Relaxed point defects in Ag2HgGeSe2S2 (C2)

Each is one defect in a periodic cell, named by the atoms that it adds and removes. Nearby atoms may have rearranged, and its site needn't be the most stable one. Unless it was free, the lattice is the bulk crystal's, which may come from another functional.

Na in place of one Hg atom (Ag12Ge6Hg5NaS12Se12, charge -1), relaxed in r2SCAN+rVV10:
48
Lattice="3.9668 -8.5301 5.2392 3.9668 8.5301 5.2392 -5.0442 0 10.3666" pbc="T T T"
S 0.454 -1.339 1.891
Ag 1.606 -2.556 3.703
Ag 1.528 3.107 3.69
Se -0.403 1.219 4.264
Na 3.97 -6.033 5.249
Hg 3.974 -0.41 5.254
Hg 3.974 5.359 5.251
Se 1.816 -1.594 6.144
Se 1.835 4.089 6.118
Ag -0.11 0.272 6.695
S -1.988 -1.418 6.976
S 4.447 -4.131 7.129
S 4.499 1.5 7.078
Ge 2.745 2.665 7.813
Ge 2.608 8.322 7.813
Ge 2.729 -2.984 7.88
S 0.963 1.542 8.524
S 0.969 -4.157 8.595
Ag -1 3.129 8.838
Ag -0.946 -2.546 8.899
Ag 5.61 0.275 8.915
Se -2.765 1.166 9.443
Se 3.585 -1.507 9.549
Se 3.635 4.067 9.534
Hg 1.449 -6.066 10.433
Hg 1.444 -0.271 10.433
Hg 1.446 5.205 10.434
Se -0.702 -1.517 11.286
Se -0.747 4.054 11.301
Se 5.661 1.138 11.377
Ag 3.864 -2.546 11.928
Ag -2.706 0.299 11.895
Ag 3.926 3.11 11.981
S 1.932 -4.141 12.237
S 1.934 1.556 12.31
Ge 0.163 -2.983 12.963
Ge 0.145 2.665 13.032
Ge 0.289 8.325 13.028
S -1.54 -4.151 13.711
S -1.597 1.485 13.761
S 4.894 -1.429 13.864
Ag 3.028 0.272 14.115
Se 1.081 -1.576 14.683
Se 1.063 4.103 14.712
Se 3.296 1.2 16.56
Ag 1.308 -2.54 17.118
Ag 1.389 3.107 17.129
S 2.457 -1.35 18.951

Na in place of one Hg atom (Ag12Ge6Hg5NaS12Se12, charge +1), relaxed in r2SCAN+rVV10:
48
Lattice="3.9668 -8.5301 5.2392 3.9668 8.5301 5.2392 -5.0442 0 10.3666" pbc="T T T"
S 0.426 -1.275 1.928
Ag 1.623 -2.698 3.518
Ag 1.495 3.064 3.652
Se -0.443 1.255 4.307
Na 4.017 -6.059 5.346
Hg 3.946 -0.322 5.293
Hg 3.972 5.381 5.322
Se 1.803 -1.653 6.038
Se 1.842 4.042 6.098
Ag 0.009 0.23 6.681
S -1.976 -1.361 6.997
S 4.516 1.502 7.14
S 4.441 -4.084 7.167
Ge -3.67 -0.154 7.8
Ge 2.739 2.659 7.843
Ge 2.714 -2.924 7.885
S 0.971 1.507 8.548
S 0.999 -4.192 8.576
Ag -0.943 -2.695 8.77
Ag -0.961 3.083 8.802
Ag 5.519 0.102 8.932
Se -2.726 1.175 9.479
Se 3.593 4.102 9.543
Se 3.519 -1.53 9.662
Hg 1.413 -6.041 10.491
Hg 1.434 5.274 10.493
Hg 1.406 -0.217 10.551
Se -0.723 -1.617 11.212
Se 5.638 1.136 11.343
Se -0.751 4.055 11.285
Ag -2.606 0.194 11.886
Ag 3.983 3.117 11.949
Ag 3.9 -2.689 12.015
S 1.902 -4.148 12.298
S 1.949 1.597 12.348
Ge 0.155 -2.942 13.019
Ge 6.537 -0.161 13.093
Ge 0.135 2.688 13.054
S -1.611 1.484 13.749
S -1.499 -4.197 13.766
S 4.868 -1.409 13.864
Ag 2.977 0.218 14.128
Se 1.044 -1.573 14.772
Se 1.036 4.106 14.756
Se 3.261 1.212 16.559
Ag 1.361 -2.592 17.234
Ag 1.399 3.12 17.189
S 2.495 -1.325 18.988

Na in place of one Hg atom (Ag12Ge6Hg5NaS12Se12, atomic moments summing to 0.8 μB), relaxed in r2SCAN+rVV10:
48
Lattice="3.9668 -8.5301 5.2392 3.9668 8.5301 5.2392 -5.0442 0 10.3666" pbc="T T T"
S 0.431 -1.291 1.92
Ag 1.62 -2.672 3.561
Ag 1.503 3.062 3.654
Se -0.44 1.249 4.305
Na 4.001 -6.053 5.344
Hg 3.952 -0.352 5.293
Hg 3.974 5.372 5.319
Se 1.806 -1.653 6.07
Se 1.84 4.043 6.101
Ag -0.011 0.228 6.691
S -1.982 -1.375 6.993
S 4.507 1.504 7.13
S 4.452 -4.092 7.156
Ge 2.736 2.661 7.843
Ge 2.718 -2.954 7.887
Ge 2.58 8.357 7.856
S 0.967 1.515 8.548
S 0.986 -4.189 8.583
Ag -0.947 -2.647 8.815
Ag -0.975 3.094 8.823
Ag 5.542 0.132 8.92
Se -2.748 1.177 9.477
Se 3.596 4.099 9.544
Se 3.528 -1.525 9.625
Hg 1.412 -6.044 10.488
Hg 1.411 -0.238 10.527
Hg 1.427 5.264 10.483
Se -0.722 -1.599 11.248
Se -0.753 4.051 11.299
Se 5.648 1.124 11.353
Ag -2.628 0.224 11.898
Ag 3.977 3.106 11.949
Ag 3.913 -2.653 11.982
S 1.918 -4.144 12.28
S 1.943 1.587 12.338
Ge 0.16 -2.968 13.009
Ge 0.292 8.361 13.046
Ge 0.14 2.684 13.056
S -1.502 -4.199 13.767
S -1.599 1.482 13.761
S 4.871 -1.414 13.869
Ag 2.985 0.237 14.127
Se 1.054 -1.571 14.74
Se 1.048 4.107 14.751
Se 3.263 1.203 16.57
Ag 1.357 -2.564 17.193
Ag 1.389 3.122 17.179
S 2.489 -1.344 18.99
